Relaxed surfaces of ZrNTa2 (P4/nmm)

Miller indices refer to the conventional cell with roughly a = 3.3 Å, c = 22.5 Å. A slab's termination, or an adsorbate's site, needn't be the most stable one. Unless it was free, the lattice is the bulk crystal's, which may come from another functional.

A (001) slab (4 N, 8 Ta and 4 Zr atoms), relaxed in r2SCAN:
16
Lattice="3.288 0 0 0 3.288 0 0 0 35.2168" pbc="T T F"
N 0.822 0.822 7.494
Zr 2.466 2.466 7.63
N 2.466 2.466 9.695
Zr 0.822 0.822 9.868
Ta 2.466 2.466 11.877
Ta 0.822 0.822 13.439
Ta 2.466 2.466 15.099
Ta 0.822 0.822 16.784
Ta 2.466 2.466 18.433
Ta 0.822 0.822 20.117
Ta 2.466 2.466 21.777
Ta 0.822 0.822 23.34
Zr 2.466 2.466 25.349
N 0.822 0.822 25.522
Zr 0.822 0.822 27.587
N 2.466 2.466 27.723
